Relaxed crystal structures

LaYTc4Si4 (P4/mmm), relaxed in r2SCAN:
{"group": "P4/mmm", "cell": {"a": 4.176, "c": 10.192}, "sites": [["La", "1a", 0, 0, 0], ["Y", "1d", 0.5, 0.5, 0.5], ["Tc", "4i", 0, 0.5, 0.2565], ["Si", "2g", 0, 0, 0.3763], ["Si", "2h", 0.5, 0.5, 0.1352]]}

LaMo2Si2B (P4/mmm), relaxed in r2SCAN:
{"group": "P4/mmm", "cell": {"a": 4.301, "c": 5.516}, "sites": [["La", "1a", 0, 0, 0], ["Mo", "2e", 0, 0.5, 0.5], ["Si", "2h", 0.5, 0.5, 0.2352], ["B", "1b", 0, 0, 0.5]]}

LaTc2Si2B (P4/mmm), relaxed in r2SCAN:
{"group": "P4/mmm", "cell": {"a": 4.232, "c": 5.403}, "sites": [["La", "1a", 0, 0, 0], ["Tc", "2e", 0, 0.5, 0.5], ["Si", "2h", 0.5, 0.5, 0.2424], ["B", "1b", 0, 0, 0.5]]}

SrLaTc4Si4 (P4/mmm), relaxed in r2SCAN:
{"group": "P4/mmm", "cell": {"a": 4.198, "c": 10.566}, "sites": [["La", "1a", 0, 0, 0], ["Sr", "1d", 0.5, 0.5, 0.5], ["Tc", "4i", 0, 0.5, 0.246], ["Si", "2g", 0, 0, 0.3597], ["Si", "2h", 0.5, 0.5, 0.1298]]}

CaLaTc4Si4 (P4/mmm), relaxed in r2SCAN:
{"group": "P4/mmm", "cell": {"a": 4.154, "c": 10.367}, "sites": [["La", "1a", 0, 0, 0], ["Ca", "1d", 0.5, 0.5, 0.5], ["Tc", "4i", 0, 0.5, 0.2536], ["Si", "2g", 0, 0, 0.3748], ["Si", "2h", 0.5, 0.5, 0.1318]]}

CaLaTc4Si4 (Cmmm), relaxed in r2SCAN:
{"group": "Cmmm", "cell": {"a": 5.816, "b": 10.399, "c": 5.911}, "sites": [["La", "2a", 0, 0, 0], ["Ca", "2c", 0.5, 0, 0.5], ["Tc", "8m", 0.25, 0.25, 0.257], ["Si", "4i", 0, 0.3699, 0], ["Si", "4j", 0, 0.1248, 0.5]]}

CaLaTc4Si4 (P4/nmm), relaxed in r2SCAN:
{"group": "P4/nmm", "origin": 2, "cell": {"a": 4.16, "c": 20.748}, "sites": [["La", "2c", 0.25, 0.25, 0.1279], ["Ca", "2c", 0.25, 0.25, 0.6232], ["Tc", "2a", 0.75, 0.25, 0], ["Tc", "2b", 0.75, 0.25, 0.5], ["Tc", "4f", 0.75, 0.25, 0.253], ["Si", "2c", 0.25, 0.25, 0.9398], ["Si", "2c", 0.25, 0.25, 0.8075], ["Si", "2c", 0.25, 0.25, 0.3136], ["Si", "2c", 0.25, 0.25, 0.4376]]}
